Relaxed point defects in Sr5Ti2N6 (P-1)

Each is one defect in a periodic cell, named by the atoms that it adds and removes. Nearby atoms may have rearranged, and its site needn't be the most stable one. Unless it was free, the lattice is the bulk crystal's, which may come from another functional.

One N vacancy (N35Sr30Ti12, net moment 1 μB), relaxed in r2SCAN:
77
Lattice="-1.356 -5.3225 -8.4129 5.4695 -7.1257 -25.2533 7.6865 -14.0549 -8.577" pbc="T T T"
Sr 10.775 -24.861 -38.583
Ti 11.106 -22.449 -36.31
N 9.478 -22.596 -35.374
Sr 7.031 -16.4 -34.955
Sr 9.689 -19.975 -34.876
Sr 10.401 -22.44 -32.697
N 6.061 -15.839 -32.582
N 10.619 -19.789 -32.239
N 5.156 -12.564 -32.068
N 7.987 -18.317 -31.565
Ti 8.992 -19.974 -31.3
Ti 7.104 -16.587 -31.215
N 8.53 -15.33 -30.858
N 9.466 -20.263 -29.396
Sr 9.288 -17.467 -29.062
Sr 7.741 -13.97 -28.658
Ti 8.136 -20.561 -27.937
Ti 5.439 -11.714 -27.9
Ti 6.297 -17.156 -27.809
N 7.28 -18.822 -27.566
N 4.394 -10.098 -27.495
N 7.335 -15.824 -26.95
N 6.351 -12.627 -26.593
N 9.088 -21.311 -26.534
Sr 4.907 -14.734 -26.348
Sr 8.765 -17.601 -25.694
Sr 5.918 -8.833 -25.632
Sr 7.877 -14.196 -25.003
Sr 5.303 -12.007 -24.26
Sr 8.249 -20.719 -24.18
N 5.774 -14.476 -23.774
N 9.334 -15.999 -23.749
N 6.55 -18.808 -22.439
N 3.664 -10.002 -22.243
Sr 8.86 -17.842 -22.052
Sr 6.038 -9.216 -22.117
Sr 7.311 -14.312 -21.65
N 7.216 -11.548 -21.296
N 4.673 -14.961 -20.903
Sr 4.489 -12.192 -20.595
Sr 5.769 -17.422 -20.295
Sr 2.88 -8.668 -20.121
N 8.072 -16.485 -19.916
N 6.014 -12.001 -18.47
N 2.428 -10.5 -18.45
Sr 6.365 -14.556 -18.157
Sr 3.456 -5.759 -17.993
Sr 3.935 -12.295 -17.217
Sr 5.868 -17.699 -16.663
Sr 3.051 -8.885 -16.501
N 5.497 -13.953 -15.792
Sr 6.925 -11.838 -15.818
N 2.648 -5.189 -15.641
N 4.508 -10.712 -15.244
N 7.33 -16.472 -14.8
N 4.502 -7.698 -14.545
Ti 6.475 -14.726 -14.414
Ti 5.515 -9.357 -14.38
Ti 3.619 -5.947 -14.239
Sr 4.006 -12.575 -13.583
Sr 2.469 -9.031 -13.154
N 5.155 -15.051 -12.962
N 2.298 -6.232 -12.801
N 3.252 -11.184 -11.449
Ti 4.685 -9.95 -11.053
Ti 2.801 -6.537 -10.912
N 3.822 -8.201 -10.671
N 6.675 -13.984 -10.211
N 1.175 -6.725 -9.988
N 5.655 -10.73 -9.671
Sr 1.374 -4.065 -9.477
Sr 2.081 -6.541 -7.393
Sr 4.778 -10.113 -7.319
N 2.283 -3.881 -6.857
Ti 0.671 -4.059 -5.93
N 1.255 -4.171 -4.007
Sr 1.024 -1.513 -3.705
